Relaxed structures: P63/mmc BN(0001) on P-3m1 SrZn2As2(0001)

3 cells of BN(0001) on 1 of SrZn2As2(0001), with [01-10] along [11-20]; the film is strained by −3.0% and −3.0% in the plane and −1.7% along its normal. The learned potential PET-MAD placed the film on the substrate, for up to three pairs of terminations. DFT then relaxed up to 6 Å on each side of the interface, with the rest of the substrate held and the rest of the film rigid, and the same atoms of each slab alone.

The interface (8 As, 18 B, 18 N, 4 Sr and 8 Zn atoms), relaxed in r2SCAN+rVV10:
56
Lattice="4.2022 0 0 -2.1011 3.6392 0 0 0 60.48" pbc="T T F"
Zn 2.1 1.214 7.253
As -0.003 2.425 7.6
Sr 0 0.004 9.707
As 2.101 1.213 11.677
Zn 0 2.426 12.397
Zn 2.101 1.213 14.266
As 0 2.426 14.986
Sr 0 0 16.955
As 2.101 1.213 18.924
Zn 0 2.426 19.644
Zn 2.101 1.213 21.513
As 0 2.426 22.233
Sr 0 0 24.202
As 2.101 1.213 26.171
Zn 0 2.426 26.891
Zn 2.101 1.213 28.759
As -0.002 2.425 29.476
Sr 2.095 3.635 31.439
As 2.091 1.206 33.514
Zn -0.011 2.419 33.931
N -0.041 2.394 36.855
B 3.457 1.179 36.959
B 1.364 2.391 36.96
B -0.741 3.611 36.961
N 2.06 3.607 36.965
N 2.061 1.181 37.073
B 2.018 1.175 40.25
N 3.419 1.175 40.254
B -0.083 2.388 40.254
N 1.317 2.388 40.251
N -0.784 3.601 40.252
B 2.018 3.601 40.252
N 1.984 1.16 43.533
B 3.384 1.161 43.533
N -0.117 2.373 43.533
B 1.283 2.374 43.533
B -0.818 3.587 43.533
N 1.984 3.586 43.533
B 1.981 1.159 46.715
N 3.382 1.159 46.714
B -0.12 2.372 46.715
N 1.281 2.372 46.714
N -0.82 3.585 46.714
B 1.981 3.585 46.715
N 1.983 1.131 49.977
B 3.383 1.131 49.976
N -0.118 2.344 49.977
B 1.282 2.344 49.976
B -0.819 3.557 49.976
N 1.983 3.557 49.977
B 1.991 1.159 53.26
N 3.391 1.159 53.256
B -0.11 2.372 53.26
N 1.29 2.372 53.256
N -0.811 3.585 53.256
B 1.991 3.585 53.26

The strained slab of P63/mmc BN(0001) alone (18 B and 18 N atoms), relaxed in r2SCAN+rVV10:
36
Lattice="4.2022 0 0 -2.1011 3.6392 0 0 0 30.24" pbc="T T F"
N 1.966 1.112 6.981
B 3.367 1.112 6.984
N -0.134 2.325 6.981
B 1.266 2.325 6.984
B -0.835 3.539 6.984
N 1.967 3.538 6.981
B 1.956 1.117 10.264
N 3.357 1.117 10.264
B -0.145 2.33 10.264
N 1.256 2.329 10.264
N -0.846 3.543 10.264
B 1.956 3.543 10.264
N 1.949 1.126 13.528
B 3.349 1.126 13.528
N -0.152 2.339 13.528
B 1.248 2.339 13.528
B -0.853 3.552 13.528
N 1.949 3.552 13.528
B 1.946 1.125 16.71
N 3.347 1.125 16.71
B -0.155 2.338 16.71
N 1.246 2.338 16.71
N -0.855 3.551 16.71
B 1.946 3.551 16.71
N 1.948 1.097 19.972
B 3.348 1.097 19.972
N -0.154 2.31 19.972
B 1.247 2.31 19.972
B -0.854 3.523 19.972
N 1.948 3.523 19.972
B 1.956 1.125 23.255
N 3.356 1.125 23.251
B -0.145 2.338 23.255
N 1.255 2.338 23.251
N -0.846 3.551 23.251
B 1.956 3.551 23.255
